Relaxed crystal structures

Sr3Ni4In4 (I-43m), relaxed in PBEsol:
{"group": "I-43m", "cell": {"a": 7.849}, "sites": [["Sr", "6b", 0, 0.5, 0.5], ["Ni", "8c", 0.1115, 0.1115, 0.1115], ["In", "8c", 0.2974, 0.2974, 0.2974]]}

PrPtIn (P-62m), relaxed in r2SCAN:
{"group": "P-62m", "cell": {"a": 7.727, "c": 4.08}, "sites": [["Pr", "3f", 0.4108, 0, 0], ["Pt", "1a", 0, 0, 0], ["Pt", "2d", "1/3", "2/3", 0.5], ["In", "3g", 0.75, 0, 0.5]]}

La3Cu2In3 (C2/m), relaxed in r2SCAN:
{"group": "C2/m", "cell": {"a": 17.654, "b": 4.524, "c": 5.296, "beta": 101.27}, "sites": [["La", "2a", 0, 0, 0], ["La", "4i", 0.1565, 0, 0.5955], ["Cu", "4i", 0.2298, 0, 0.1301], ["In", "2d", 0, 0.5, 0.5], ["In", "4i", 0.3552, 0, 0.9022]]}

La3Cu2In3 (Cmcm), relaxed in r2SCAN:
{"group": "Cmcm", "cell": {"a": 4.738, "b": 11.029, "c": 16.018}, "sites": [["La", "8f", 0, 0.4037, 0.1077], ["La", "4c", 0, 0.1243, 0.25], ["Cu", "8f", 0, 0.7022, 0.1004], ["In", "8f", 0, 0.1226, 0.0387], ["In", "4c", 0, 0.8271, 0.25]]}

Sc4Pt2In5 (P2/m), relaxed in r2SCAN:
{"group": "P2/m", "cell": {"a": 7.542, "b": 3.335, "c": 9.405, "beta": 94.17}, "sites": [["Sc", "2m", 0.288, 0, 0.5642], ["Sc", "2m", 0.3111, 0, 0.1456], ["Pt", "2n", 0.4213, 0.5, 0.3601], ["In", "1b", 0, 0.5, 0], ["In", "2n", 0.0385, 0.5, 0.3302], ["In", "2n", 0.3425, 0.5, 0.8604]]}

Sc4Pt2In5 (Pbam), relaxed in r2SCAN:
{"group": "Pbam", "cell": {"a": 17.883, "b": 7.575, "c": 3.443}, "sites": [["In", "2a", 0, 0, 0], ["Sc", "4g", 0.2211, 0.2806, 0], ["Sc", "4g", 0.4197, 0.1473, 0], ["Pt", "4h", 0.3085, 0.0707, 0.5], ["In", "4h", 0.5689, 0.1874, 0.5], ["In", "4h", 0.8458, 0.0452, 0.5]]}

Mg4CuIn3 (P4/mmm), relaxed in r2SCAN:
{"group": "P4/mmm", "cell": {"a": 3.204, "c": 16.202}, "sites": [["Mg", "2g", 0, 0, 0.0934], ["Mg", "2g", 0, 0, 0.3645], ["Cu", "1c", 0.5, 0.5, 0], ["In", "1d", 0.5, 0.5, 0.5], ["In", "2h", 0.5, 0.5, 0.2294]]}
